Relaxed structures from a DFT study of interstitial H near the interface of Si4O5N2 on Si(001)

They can include metastable forms and reference structures, such as a clean host or a free molecule. Learned potentials proposed many of the starting structures, and made any amorphous part.

A periodic cell (H7N22O54Si154, charge +1), relaxed in r2SCAN:
237
Lattice="11.5491 0 0 0 11.5491 0 -0.5436 -0.5228 28.8671" pbc="T T T"
O 10.89 7.298 0.145
O 0.385 11.356 0.33
O 3.295 11.334 0.359
Si 10.286 11.42 0.492
Si 9.278 3.846 0.558
O 5.128 6.026 0.606
Si 4.943 11.261 0.617
Si 2.179 3.56 0.653
Si 4.563 7.543 0.654
Si 5.171 3.279 0.812
Si 9.451 7.451 0.984
Si 2.261 7.595 1.015
Si 1.834 11.359 1.136
Si 9.549 1.795 1.82
O 5.543 8.078 1.848
Si 5.459 5.232 2.039
Si 1.788 5.533 2.039
Si 9.539 9.578 1.967
Si 5.482 1.465 2.146
Si 9.374 5.524 2.225
Si 1.826 1.84 2.258
Si 5.528 9.666 2.297
Si 1.809 9.419 2.397
Si 7.578 1.728 3.272
Si 11.339 1.867 3.421
Si 7.386 5.605 3.415
Si 11.394 5.563 3.43
Si 7.61 9.661 3.401
Si 3.643 5.559 3.514
Si 11.324 9.47 3.52
Si 3.695 1.728 3.638
Si 3.679 9.573 3.75
Si 7.494 3.66 4.747
Si 7.495 7.614 4.71
Si 7.58 -0.058 4.834
Si 11.355 7.507 4.821
Si 11.358 11.455 4.805
Si 3.696 3.691 4.932
Si 11.371 3.714 4.875
Si 3.699 7.514 4.886
Si 3.643 11.45 5.071
Si 9.403 7.547 6.14
Si 5.66 -0.107 6.24
Si 9.47 -0.091 6.211
Si 1.743 3.692 6.246
Si 5.643 3.682 6.228
Si 9.411 3.712 6.176
Si 1.736 7.547 6.192
Si 5.641 7.568 6.193
Si 1.666 -0.1 6.27
Si 9.424 5.645 7.547
Si 9.447 9.489 7.521
Si 1.728 1.796 7.631
Si 5.629 1.785 7.616
Si 9.456 1.81 7.588
Si 1.748 5.641 7.584
Si 5.646 5.64 7.562
Si 1.719 9.483 7.551
Si 5.622 9.493 7.566
Si 3.682 1.772 8.944
Si 3.7 5.653 8.925
Si 11.359 5.657 8.929
Si 3.659 9.511 8.888
Si 7.542 9.506 8.923
Si 11.361 9.503 8.911
Si 7.542 1.781 8.966
Si 11.367 1.798 8.972
Si 7.537 5.653 8.953
Si 3.667 -0.151 10.303
Si -0.161 -0.145 10.318
Si 7.535 -0.142 10.333
Si -0.161 3.724 10.296
Si 3.688 3.705 10.276
Si 7.533 3.715 10.288
Si -0.16 7.604 10.281
Si 3.67 7.609 10.269
Si 7.54 7.597 10.29
Si 5.608 3.719 11.643
Si 9.456 3.686 11.625
Si 9.474 7.632 11.638
Si 5.596 7.677 11.628
Si 1.767 -0.152 11.707
Si 5.577 -0.145 11.68
Si 9.472 -0.138 11.688
Si 1.773 3.692 11.654
Si 1.758 7.587 11.672
Si 9.512 5.65 12.865
Si 5.535 5.721 12.877
Si 5.574 1.79 13.016
Si 9.473 1.791 13.036
Si 1.772 5.622 12.981
Si 1.76 1.783 13.064
Si 1.819 9.481 13.104
Si 5.623 9.538 13.125
Si 9.469 9.513 13.085
Si 7.538 5.811 14.065
Si -0.186 5.49 14.302
Si 3.686 1.849 14.445
Si 7.516 1.754 14.362
Si 3.693 5.719 14.358
Si -0.142 9.428 14.434
Si -0.175 1.733 14.453
Si 7.573 9.654 14.525
Si 3.727 9.481 14.559
Si 7.326 3.877 15.273
Si -0.071 7.397 15.617
Si 7.543 7.585 15.608
Si -0.153 -0.215 15.808
Si 3.759 -0.062 15.813
Si -0.226 3.639 15.842
Si 3.619 3.834 15.769
Si 3.712 7.513 15.937
Si 7.667 0.035 16.03
Si 9.077 3.859 16.744
Si 5.645 4.479 16.817
Si 9.499 7.085 16.819
Si 1.774 0.199 17.028
H 1.727 1.698 16.994
Si 5.776 6.84 16.958
Si 1.724 4.397 17.128
Si 1.695 6.921 17.12
Si 5.636 0.057 17.281
N 9.257 5.426 17.392
Si 9.713 -0.064 17.501
O 8.32 2.77 17.767
O 5.539 10.207 18.149
N 5.663 1.423 18.403
O 6.101 4.015 18.354
O 9.491 10.173 18.421
O 10.227 1.097 18.55
O 6.28 6.992 18.503
N 9.785 7.578 18.458
O 1.404 7.742 18.467
Si 6.927 2.635 18.624
O 2.001 3.687 18.576
Si 9.657 5.943 18.972
O 3.486 8.76 19.087
Si 1.866 -0.097 19.354
Si 9.418 8.906 19.448
Si 4.488 9.959 19.4
N 3.606 -0.085 19.519
O 11.02 5.244 19.471
Si 4.548 1.334 19.775
N 1.047 1.44 19.928
Si 7.118 7.056 19.897
Si 1.903 2.975 20.049
Si 2.044 8.317 19.959
N 7.821 8.637 20.017
N 1.205 10.007 20.023
Si 10.875 1.293 20.059
O 7.435 2.307 20.111
N 8.417 5.873 20.125
N 3.478 2.5 20.58
O 1.281 6.861 20.702
O 5.401 9.674 20.715
O 7.553 -0.331 20.771
Si 0.365 5.554 20.82
O 10.395 9.016 20.771
O 10.597 -0.03 20.926
O 10.144 2.474 20.906
H 6.103 6.858 20.931
O 1.222 4.134 21.01
Si 6.992 9.72 21.035
Si 7.061 1.153 21.222
Si -0.058 10.184 21.153
N 5.382 1.153 21.323
H 2.736 8.455 21.27
Si 8.944 5.582 21.738
N 10.665 5.776 22.035
H 2.94 0.451 22.072
Si 3.887 1.571 22.062
O 8.543 4.094 22.232
Si 9.239 2.636 22.267
O 8.009 1.583 22.456
O 8.04 6.641 22.575
O 7.26 9.242 22.58
O 0.546 10.352 22.666
Si 7.184 7.795 23.305
O 5.597 7.407 23.375
O 3.939 2.016 23.636
O 10.159 2.443 23.573
H 1.457 5.063 23.648
Si 10.912 6.139 23.698
O 10.73 7.738 24.024
Si 0.996 10.864 24.148
H 7.034 4.377 24.34
N 0.814 5.46 24.322
O 2.502 -0.092 24.384
O 3.187 8.076 24.36
O 9.628 5.518 24.497
O 0.04 0.528 24.624
Si 4.669 7.507 24.691
Si 3.562 1.025 24.906
Si 10.483 1.651 24.933
N 7.796 7.741 24.915
N 0.845 9.46 25.123
N 7.075 4.944 25.177
Si 8.349 6.081 25.314
Si 10.867 8.734 25.299
O 4.899 0.271 25.431
O 4.563 6.026 25.391
O 9.756 9.9 25.423
O 9.199 0.918 25.608
Si 2.159 8.488 25.563
N 5.346 8.622 25.823
O 11.007 2.752 25.987
Si 1.316 5.548 25.964
Si 7.031 8.829 26.026
N 7.254 10.552 26.031
O 3.013 1.942 26.13
Si 5.701 5.146 26.169
Si 8.886 11.009 26.23
O 1.805 7.064 26.265
O 2.443 4.465 26.41
Si 5.92 -0.077 26.651
O 10.847 7.889 26.68
O 2.921 9.379 26.675
N 5.07 3.67 26.799
N 8.825 6.147 26.949
Si 3.376 3.28 26.997
N -0.032 5.245 27.002
Si 4.423 9.11 27.166
O 6.482 1.298 27.314
Si -0.422 3.606 27.336
O 6.252 6.029 27.433
Si 10.42 6.502 27.402
O 7.419 8.382 27.553
O 9.219 11.002 27.833
Si 6.056 2.752 27.918
Si 7.587 6.797 27.941
N 5.077 10.547 27.885
O 0.678 2.835 28.233
O 4.363 7.912 28.241
O 9.849 3.58 28.299
O 7.389 3.455 28.511
H 1.177 7.322 28.538
N 3.165 2.978 28.73

A periodic cell (H7N22O54Si154, charge -1), relaxed in r2SCAN:
237
Lattice="11.5491 0 0 0 11.5491 0 -0.5436 -0.5228 28.8671" pbc="T T T"
O 10.891 7.3 0.142
O 3.294 11.331 0.334
O 0.388 11.358 0.307
Si 10.291 11.417 0.497
Si 9.282 3.842 0.565
O 5.126 6.03 0.597
Si 4.938 11.255 0.624
Si 2.181 3.564 0.661
Si 4.556 7.544 0.656
Si 5.174 3.283 0.824
Si 9.454 7.454 0.994
Si 2.257 7.597 1.022
Si 1.837 11.36 1.128
Si 9.553 1.792 1.812
O 5.541 8.077 1.843
Si 5.457 5.238 2.037
Si 1.787 5.534 2.031
Si 9.548 9.582 1.963
Si 5.478 1.461 2.138
Si 1.831 1.835 2.243
Si 9.374 5.522 2.222
Si 5.528 9.669 2.287
Si 1.812 9.433 2.389
Si 7.577 1.728 3.267
Si 11.344 1.866 3.417
Si 7.384 5.609 3.414
Si 11.395 5.567 3.432
Si 7.611 9.659 3.393
Si 3.644 5.569 3.514
Si 11.332 9.465 3.521
Si 3.693 1.731 3.638
Si 3.687 9.578 3.746
Si 7.494 3.659 4.739
Si 7.496 7.615 4.707
Si 7.58 -0.058 4.825
Si 11.352 7.508 4.818
Si 11.358 11.458 4.793
Si 3.698 3.695 4.923
Si 11.374 3.712 4.865
Si 3.698 7.525 4.88
Si 3.642 -0.091 5.063
Si 9.405 7.545 6.143
Si 5.659 -0.109 6.235
Si 9.474 -0.093 6.204
Si 1.744 3.695 6.244
Si 5.644 3.684 6.226
Si 9.412 3.713 6.172
Si 1.735 7.547 6.191
Si 5.641 7.569 6.191
Si 1.666 -0.1 6.264
Si 9.422 5.644 7.549
Si 1.711 9.487 7.543
Si 9.446 9.491 7.521
Si 1.727 1.796 7.625
Si 5.632 1.782 7.611
Si 9.456 1.807 7.585
Si 1.749 5.644 7.583
Si 5.652 5.641 7.561
Si 5.622 9.494 7.564
Si 3.683 1.772 8.938
Si 3.701 5.651 8.925
Si 11.361 5.654 8.932
Si 3.652 9.511 8.881
Si 7.543 9.505 8.925
Si 11.362 9.501 8.914
Si 7.543 1.78 8.967
Si 11.369 1.799 8.973
Si 7.539 5.65 8.959
Si 3.665 -0.153 10.297
Si -0.164 -0.145 10.324
Si 7.534 -0.145 10.339
Si -0.162 3.723 10.302
Si 3.693 3.701 10.277
Si 7.534 3.711 10.297
Si -0.163 7.605 10.287
Si 3.668 7.613 10.267
Si 7.541 7.599 10.297
Si 5.607 3.718 11.647
Si 9.458 3.688 11.634
Si 9.475 7.628 11.646
Si 5.591 7.678 11.626
Si 1.772 -0.154 11.706
Si 5.57 -0.144 11.677
Si 9.472 -0.138 11.699
Si 1.778 3.687 11.653
Si 1.759 7.58 11.673
Si 9.509 5.65 12.882
Si 5.543 5.724 12.882
Si 5.574 1.783 13.02
Si 9.471 1.795 13.05
Si 1.769 5.612 12.991
Si 1.758 1.78 13.07
Si 1.817 9.479 13.105
Si 5.623 9.538 13.13
Si 9.469 9.511 13.098
Si 7.533 5.814 14.066
Si -0.184 5.486 14.305
Si 3.689 1.847 14.443
Si 7.508 1.76 14.359
Si 3.697 5.713 14.351
Si -0.135 9.422 14.434
Si -0.171 1.733 14.454
Si 7.568 9.652 14.528
Si 3.727 9.475 14.558
Si 7.339 3.88 15.283
Si -0.078 7.394 15.629
Si 7.547 7.584 15.621
Si -0.16 -0.219 15.814
Si 3.761 -0.064 15.814
Si 3.624 3.833 15.775
Si -0.236 3.634 15.858
Si 3.711 7.502 15.938
Si 7.667 0.04 16.034
Si 9.081 3.863 16.74
Si 5.648 4.477 16.813
Si 9.499 7.09 16.814
Si 1.774 0.194 17.019
H 1.74 1.694 17.01
Si 5.775 6.834 16.952
Si 1.722 4.393 17.116
Si 1.7 6.909 17.11
Si 5.639 0.06 17.27
N 9.253 5.43 17.402
Si 9.704 -0.065 17.488
O 8.326 2.773 17.78
O 5.548 10.217 18.159
N 5.665 1.425 18.407
O 6.097 4.016 18.363
O 9.486 10.18 18.432
O 6.265 6.994 18.511
N 9.786 7.58 18.465
O 1.417 7.712 18.479
O 10.226 1.09 18.552
Si 6.929 2.64 18.62
O 1.996 3.695 18.581
Si 9.657 5.945 18.967
O 3.484 8.775 19.079
Si 1.865 -0.099 19.34
Si 9.416 8.907 19.445
Si 4.489 9.968 19.396
N 3.604 -0.08 19.526
O 11.014 5.242 19.484
Si 4.548 1.339 19.769
N 1.046 1.44 19.93
Si 7.116 7.055 19.889
Si 2.047 8.314 19.95
Si 1.899 2.978 20.043
N 7.819 8.636 20.02
N 1.207 10.003 20.024
Si 10.874 1.29 20.051
O 7.431 2.31 20.116
N 8.417 5.875 20.128
N 3.475 2.503 20.581
O 1.269 6.867 20.728
O 5.396 9.674 20.719
O 7.549 -0.332 20.779
Si 0.361 5.554 20.824
O 10.389 9.021 20.776
O 10.602 -0.027 20.933
O 10.143 2.471 20.907
H 6.112 6.858 20.936
O 1.221 4.134 21.017
Si 6.988 9.717 21.032
Si -0.058 10.183 21.149
Si 7.056 1.155 21.22
N 5.379 1.154 21.325
H 2.751 8.439 21.256
Si 8.941 5.58 21.735
N 10.659 5.771 22.043
H 2.935 0.452 22.073
Si 3.882 1.572 22.056
O 8.541 4.092 22.235
Si 9.236 2.633 22.263
O 8.005 1.582 22.457
O 8.039 6.634 22.584
O 7.254 9.239 22.58
O 0.548 10.351 22.666
Si 7.183 7.792 23.305
O 5.596 7.403 23.376
O 3.934 2.017 23.632
O 10.153 2.44 23.573
H 1.472 5.106 23.642
Si 10.908 6.139 23.7
O 10.725 7.74 24.02
Si 0.995 10.865 24.147
H 7.037 4.379 24.34
N 0.813 5.463 24.323
O 2.499 -0.088 24.386
O 3.187 8.071 24.358
O 9.629 5.519 24.506
O 0.039 0.528 24.624
Si 4.67 7.505 24.694
Si 3.562 1.029 24.906
Si 10.48 1.651 24.935
N 7.793 7.743 24.915
N 0.845 9.458 25.119
N 7.076 4.946 25.177
Si 8.348 6.084 25.319
Si 10.866 8.734 25.297
O 4.899 0.272 25.425
O 4.565 6.023 25.391
O 9.756 9.9 25.422
O 9.197 0.914 25.607
Si 2.16 8.487 25.562
N 5.344 8.622 25.822
O 11.003 2.752 25.987
Si 1.316 5.547 25.966
Si 7.028 8.83 26.028
N 7.251 10.552 26.027
O 3.014 1.948 26.127
Si 5.703 5.144 26.174
Si 8.884 11.007 26.236
O 1.808 7.063 26.263
O 2.446 4.466 26.404
Si 5.916 -0.078 26.653
O 10.849 7.885 26.674
O 2.923 9.383 26.665
N 5.072 3.669 26.799
Si 3.377 3.282 27.008
N -0.033 5.244 26.997
N 8.825 6.152 26.951
Si 4.422 9.11 27.17
O 6.477 1.299 27.309
Si -0.418 3.603 27.341
O 6.257 6.033 27.429
Si 10.421 6.501 27.405
O 7.419 8.383 27.551
O 9.215 10.996 27.833
Si 6.056 2.752 27.929
N 5.077 10.545 27.881
Si 7.59 6.8 27.951
O 0.691 2.837 28.224
O 4.356 7.903 28.23
O 9.854 3.583 28.301
O 7.4 3.451 28.497
H 1.181 7.319 28.541
N 3.168 2.983 28.73

A periodic cell (H7N22O54Si154, net moment 1 μB), relaxed in r2SCAN:
237
Lattice="11.5491 0 0 0 11.5491 0 -0.5436 -0.5228 28.8671" pbc="T T T"
O 10.917 7.309 0.17
O 0.399 11.334 0.262
O 3.288 11.304 0.289
Si 10.308 11.417 0.518
Si 9.295 3.833 0.585
O 5.122 6.022 0.564
Si 4.547 7.534 0.628
Si 4.928 11.257 0.628
Si 2.193 3.546 0.663
Si 5.195 3.28 0.843
Si 9.472 7.453 1.031
Si 2.26 7.578 1.035
Si 1.838 11.341 1.112
O 5.594 8.095 1.739
Si 9.559 1.781 1.816
Si 5.463 5.245 2.022
Si 1.78 5.509 2.025
Si 9.548 9.587 1.973
Si 5.48 1.45 2.135
Si 1.829 1.814 2.227
Si 9.371 5.509 2.234
Si 5.54 9.661 2.265
Si 1.81 9.421 2.383
Si 7.579 1.716 3.257
Si 11.351 1.848 3.413
Si 7.376 5.607 3.41
Si 11.395 5.552 3.432
Si 7.609 9.649 3.391
Si 3.644 5.552 3.498
Si 11.335 9.451 3.524
Si 3.689 1.716 3.627
Si 3.696 9.551 3.723
Si 7.481 3.648 4.73
Si 7.492 7.606 4.709
Si 7.58 -0.069 4.819
Si 11.347 7.491 4.819
Si 11.36 11.442 4.792
Si 3.692 3.679 4.911
Si 11.369 3.695 4.86
Si 3.691 7.504 4.872
Si 3.645 11.433 5.042
Si 9.4 7.526 6.141
Si 9.472 -0.113 6.196
Si 1.739 3.679 6.234
Si 5.635 3.672 6.215
Si 9.402 3.696 6.158
Si 1.73 7.53 6.188
Si 5.633 7.551 6.184
Si 5.655 11.422 6.221
Si 1.672 11.424 6.251
Si 5.637 5.622 7.549
Si 9.414 5.622 7.537
Si 1.706 9.467 7.536
Si 5.611 9.478 7.549
Si 9.437 9.473 7.509
Si 1.722 1.776 7.606
Si 5.619 1.765 7.589
Si 9.447 1.79 7.566
Si 1.738 5.623 7.574
Si 3.674 1.751 8.919
Si 7.53 1.757 8.939
Si 3.69 5.632 8.916
Si 7.526 5.627 8.943
Si 11.349 5.626 8.923
Si 3.645 9.491 8.873
Si 7.532 9.487 8.908
Si 11.352 9.482 8.902
Si 11.359 1.776 8.951
Si -0.182 -0.162 10.309
Si 3.654 -0.17 10.283
Si 7.517 -0.163 10.317
Si -0.176 3.692 10.292
Si 3.679 3.676 10.259
Si 7.516 3.68 10.272
Si -0.179 7.583 10.27
Si 3.655 7.591 10.257
Si 7.526 7.579 10.277
Si 9.432 3.643 11.612
Si 1.767 3.655 11.633
Si 5.593 3.685 11.624
Si 1.743 7.558 11.649
Si 9.457 7.606 11.623
Si 5.58 7.658 11.606
Si 1.757 -0.171 11.681
Si 5.559 -0.161 11.658
Si 9.449 -0.155 11.678
Si 9.475 5.613 12.837
Si 5.534 5.694 12.845
Si 5.558 1.758 13.01
Si 1.751 5.587 12.958
Si 1.743 1.753 13.057
Si 9.436 1.76 13.052
Si 1.799 9.462 13.07
Si 5.611 9.523 13.106
Si 9.442 9.493 13.07
Si 7.511 5.772 14.043
Si -0.218 5.439 14.246
Si 3.69 5.674 14.307
Si -0.19 1.71 14.437
Si 7.473 1.727 14.379
Si 3.673 1.813 14.434
Si -0.155 9.418 14.39
Si 3.707 9.458 14.522
Si 7.55 9.621 14.513
Si 7.32 3.858 15.29
Si -0.131 7.366 15.524
Si 7.517 7.547 15.591
Si 3.61 3.806 15.745
Si -0.191 -0.24 15.801
Si 3.74 -0.101 15.812
Si -0.268 3.615 15.831
Si 3.726 7.476 15.871
Si 7.617 -0.018 16.049
Si 9.065 3.859 16.743
Si 5.616 4.444 16.804
Si 9.479 7.087 16.762
Si 5.768 6.793 16.946
Si 1.679 6.874 16.916
Si 1.745 0.186 17.006
H 1.722 1.683 17.044
Si 1.699 4.377 17.05
Si 5.582 -0.047 17.309
N 9.28 5.431 17.411
Si 9.673 -0.037 17.457
O 8.307 2.769 17.797
O 1.362 7.826 18.238
O 5.364 10.113 18.232
N 5.655 1.339 18.44
O 6.034 3.952 18.36
N 9.762 7.637 18.416
O 10.243 1.129 18.513
O 6.262 6.972 18.517
O 9.466 10.252 18.477
Si 6.902 2.603 18.609
O 1.979 3.728 18.552
Si 9.693 6.008 18.937
Si 1.846 -0.04 19.334
Si 9.367 8.94 19.409
O 11.124 5.446 19.462
N 3.555 -0.101 19.634
O 3.403 8.672 19.587
Si 4.422 9.941 19.563
Si 1.795 8.376 19.68
Si 4.543 1.32 19.791
N 1.044 1.499 19.948
Si 7.125 7.054 19.881
Si 10.865 1.349 20.004
Si 1.926 3.049 20.02
N 7.788 8.658 20.02
N 1.173 10 20.036
O 7.403 2.318 20.12
N 8.478 5.916 20.124
N 3.486 2.532 20.572
O 1.336 7.119 20.704
O 7.552 -0.311 20.82
Si 0.442 5.701 20.809
O 10.351 9.041 20.767
O 5.4 9.699 20.835
O 10.583 0.026 20.893
O 10.149 2.523 20.879
O 1.335 4.307 20.979
H 6.154 6.824 20.952
Si 7.006 9.736 21.073
Si -0.13 10.224 21.118
Si 7.046 1.18 21.237
N 5.365 1.157 21.356
Si 9.008 5.628 21.718
N 10.745 5.847 22.032
H 2.886 0.547 22.097
Si 3.878 1.627 22.066
Si 9.26 2.659 22.25
O 8.633 4.145 22.248
O 8.007 1.64 22.458
O 8.129 6.679 22.584
O 7.322 9.261 22.611
O 0.526 10.436 22.634
Si 7.252 7.808 23.32
O 5.668 7.394 23.368
O 10.205 2.398 23.538
O 3.944 2.063 23.644
H 1.43 4.966 23.667
Si 10.931 6.105 23.716
H 0.872 8.839 23.919
O 10.718 7.719 24.046
Si 1.022 10.987 24.086
N 0.853 5.476 24.323
O 3.241 8.011 24.309
O 2.52 -0.059 24.377
H 7.089 4.362 24.36
O 9.65 5.498 24.502
O 0.049 0.527 24.713
Si 4.744 7.47 24.686
N 0.904 9.311 24.833
Si 3.608 1.063 24.915
N 7.843 7.752 24.935
Si 10.465 1.677 24.953
N 7.115 4.94 25.188
Si 8.38 6.075 25.342
Si 10.799 8.692 25.335
O 4.927 0.265 25.395
O 4.613 6 25.38
Si 2.266 8.407 25.543
O 9.837 9.951 25.452
O 9.186 0.921 25.59
N 5.351 8.619 25.81
O 10.973 2.795 25.98
Si 1.347 5.514 25.982
Si 7.036 8.824 26.048
N 7.268 10.542 26.018
O 3.037 1.939 26.139
Si 5.742 5.121 26.193
O 1.845 7.041 26.253
Si 8.881 11.029 26.266
O 2.482 4.446 26.381
O 2.91 9.426 26.58
Si 5.925 -0.084 26.651
O 10.929 7.908 26.714
N 5.101 3.654 26.801
Si 3.408 3.272 27.035
N -0.002 5.249 27.005
N 8.876 6.186 26.956
Si 4.412 9.12 27.158
O 6.49 1.287 27.294
Si -0.401 3.606 27.366
O 6.3 6.036 27.423
Si 10.464 6.501 27.451
O 7.425 8.384 27.563
O 9.219 11.012 27.841
Si 6.081 2.736 27.95
N 5.067 10.541 27.857
Si 7.624 6.803 27.98
O 0.738 2.824 28.18
O 4.262 7.876 28.152
O 9.893 3.609 28.338
O 7.447 3.434 28.455
H 1.202 7.304 28.544
N 3.191 2.974 28.733

A periodic cell (H7N22O54Si154, charge +1), relaxed in r2SCAN:
237
Lattice="11.5491 0 0 0 11.5491 0 -0.5436 -0.5228 28.8671" pbc="T T T"
O 10.918 7.316 0.146
O 0.4 11.346 0.285
O 3.304 11.312 0.309
Si 10.306 11.419 0.503
Si 9.305 3.846 0.57
O 5.148 6.019 0.582
Si 4.943 11.257 0.646
Si 2.194 3.553 0.658
Si 4.564 7.526 0.655
Si 5.193 3.282 0.838
Si 9.481 7.453 1.011
Si 2.268 7.583 1.027
Si 1.846 11.348 1.117
Si 9.566 1.791 1.808
O 5.58 8.081 1.797
Si 5.473 5.238 2.037
Si 1.789 5.517 2.025
Si 9.552 9.585 1.964
Si 5.485 1.459 2.145
Si 1.837 1.821 2.232
Si 9.381 5.517 2.227
Si 5.539 9.659 2.289
Si 1.815 9.424 2.381
Si 7.588 1.72 3.264
Si 11.354 1.856 3.413
Si 7.391 5.606 3.415
Si 11.402 5.555 3.432
Si 7.617 9.651 3.395
Si 3.648 5.556 3.505
Si 11.337 9.453 3.518
Si 3.693 1.72 3.636
Si 3.69 9.556 3.737
Si 7.497 3.65 4.734
Si 7.497 7.608 4.707
Si 7.584 -0.066 4.821
Si 11.353 7.495 4.814
Si 11.362 11.446 4.785
Si 3.698 3.684 4.917
Si 11.377 3.699 4.862
Si 3.696 7.507 4.875
Si 3.642 11.439 5.051
Si 9.406 7.529 6.139
Si 9.477 -0.108 6.195
Si 1.745 3.681 6.238
Si 5.644 3.671 6.215
Si 9.413 3.698 6.164
Si 1.733 7.531 6.188
Si 5.639 7.553 6.186
Si 5.657 11.424 6.222
Si 1.667 11.431 6.253
Si 9.417 5.627 7.542
Si 1.706 9.472 7.536
Si 9.442 9.476 7.511
Si 1.723 1.778 7.612
Si 5.625 1.765 7.593
Si 9.453 1.792 7.572
Si 1.743 5.626 7.579
Si 5.647 5.624 7.553
Si 5.616 9.479 7.552
Si 3.678 1.753 8.92
Si 7.534 1.758 8.944
Si 3.696 5.632 8.916
Si 11.352 5.63 8.927
Si 3.647 9.495 8.87
Si 7.536 9.488 8.91
Si 11.355 9.483 8.904
Si 11.364 1.778 8.958
Si 7.532 5.628 8.95
Si -0.177 -0.162 10.311
Si 3.658 -0.169 10.282
Si 7.522 -0.161 10.319
Si -0.177 3.694 10.295
Si 3.683 3.676 10.26
Si 7.519 3.68 10.277
Si -0.176 7.586 10.273
Si 3.659 7.596 10.253
Si 7.53 7.581 10.28
Si 9.435 3.644 11.617
Si 1.769 3.658 11.635
Si 5.595 3.685 11.629
Si 9.461 7.606 11.629
Si 5.581 7.66 11.609
Si 1.762 -0.17 11.685
Si 5.563 -0.16 11.66
Si 9.454 -0.155 11.681
Si 1.746 7.56 11.654
Si 9.477 5.614 12.842
Si 5.535 5.696 12.847
Si 5.56 1.758 13.016
Si 1.752 5.587 12.961
Si 1.744 1.755 13.059
Si 9.44 1.76 13.055
Si 1.801 9.464 13.077
Si 5.613 9.524 13.11
Si 9.446 9.495 13.074
Si 7.513 5.774 14.043
Si -0.217 5.438 14.248
Si 3.69 5.672 14.308
Si -0.187 1.71 14.44
Si 7.477 1.725 14.381
Si 3.672 1.812 14.437
Si -0.154 9.421 14.397
Si 3.71 9.46 14.525
Si 7.553 9.626 14.513
Si 7.324 3.858 15.288
Si -0.128 7.365 15.524
Si 7.522 7.551 15.589
Si 3.608 3.806 15.747
Si -0.189 -0.236 15.809
Si 3.735 -0.102 15.819
Si -0.268 3.612 15.836
Si 3.728 7.475 15.87
Si 7.618 -0.014 16.058
Si 9.063 3.857 16.748
Si 5.617 4.445 16.801
Si 9.482 7.086 16.767
Si 5.771 6.798 16.943
Si 1.68 6.874 16.922
Si 1.744 0.177 17.022
H 1.729 1.676 17.049
Si 1.699 4.37 17.062
Si 5.58 -0.042 17.315
N 9.281 5.43 17.409
Si 9.675 -0.038 17.475
O 8.303 2.764 17.793
O 1.365 7.833 18.234
O 5.363 10.111 18.227
N 5.65 1.342 18.442
O 6.033 3.956 18.353
N 9.767 7.635 18.414
O 10.238 1.114 18.54
O 6.263 6.977 18.509
O 9.468 10.241 18.472
Si 6.897 2.605 18.612
O 1.978 3.717 18.557
Si 9.695 6.007 18.939
Si 1.838 -0.05 19.354
Si 9.378 8.936 19.417
O 11.127 5.444 19.457
N 3.552 -0.105 19.629
O 3.405 8.666 19.592
Si 4.419 9.94 19.558
Si 1.793 8.374 19.682
Si 4.537 1.318 19.797
Si 7.126 7.059 19.875
Si 10.863 1.326 20.037
N 1.04 1.489 19.958
Si 1.918 3.04 20.03
N 7.789 8.662 20.015
O 7.392 2.331 20.124
N 8.476 5.922 20.119
N 1.176 9.991 20.057
N 3.479 2.524 20.58
O 1.349 7.109 20.698
O 7.549 -0.299 20.801
Si 0.439 5.698 20.81
O 10.356 9.028 20.771
O 5.396 9.698 20.834
O 10.603 0.006 20.934
O 10.14 2.509 20.893
H 6.144 6.83 20.938
O 1.323 4.298 20.981
Si 7.008 9.748 21.057
Si 7.04 1.187 21.238
Si -0.116 10.196 21.172
N 5.36 1.151 21.359
Si 9.004 5.636 21.716
N 10.738 5.861 22.023
H 2.889 0.523 22.096
Si 3.871 1.612 22.075
O 8.611 4.156 22.233
Si 9.245 2.672 22.256
O 7.996 1.645 22.462
O 8.097 6.686 22.566
O 7.312 9.281 22.602
O 0.545 10.357 22.675
Si 7.25 7.828 23.301
O 5.632 7.45 23.361
H 3.255 8.636 23.51
O 10.173 2.458 23.557
O 3.933 2.039 23.654
H 1.257 4.763 23.715
Si 10.946 6.166 23.701
O 10.776 7.762 24.029
Si 0.993 10.916 24.15
N 0.866 5.495 24.296
O 3.235 8.086 24.309
O 2.523 -0.105 24.373
H 7.091 4.35 24.353
O 9.65 5.542 24.469
O 0.059 0.577 24.631
Si 4.825 7.462 24.744
Si 3.58 1.033 24.919
Si 10.479 1.693 24.938
N 7.815 7.75 24.918
N 0.853 9.489 25.113
N 7.101 4.957 25.162
Si 8.381 6.085 25.319
Si 10.865 8.751 25.311
O 4.907 0.253 25.425
O 4.593 6.01 25.388
O 9.769 9.919 25.424
O 9.209 0.932 25.596
Si 2.113 8.541 25.645
N 5.373 8.629 25.83
O 10.996 2.807 25.973
Si 1.353 5.53 25.954
Si 7.072 8.846 26.042
N 7.268 10.561 26.021
O 3.022 1.933 26.14
Si 5.746 5.111 26.191
O 1.9 7.059 26.187
Si 8.895 11.033 26.247
O 2.485 4.455 26.367
O 2.982 9.421 26.628
Si 5.929 -0.076 26.663
O 10.921 7.895 26.675
N 5.096 3.654 26.797
N 8.872 6.174 26.938
Si 3.397 3.271 27.021
N 0.019 5.265 27.002
Si 4.463 9.109 27.204
O 6.491 1.298 27.303
Si -0.39 3.622 27.354
O 6.296 6.04 27.409
Si 10.464 6.513 27.42
O 7.443 8.382 27.554
O 9.228 11.011 27.83
Si 6.082 2.745 27.949
N 5.107 10.537 27.893
Si 7.63 6.796 27.962
O 0.731 2.832 28.189
O 4.326 7.863 28.189
O 9.895 3.627 28.323
O 7.442 3.449 28.462
H 1.221 7.303 28.529
N 3.19 2.983 28.73
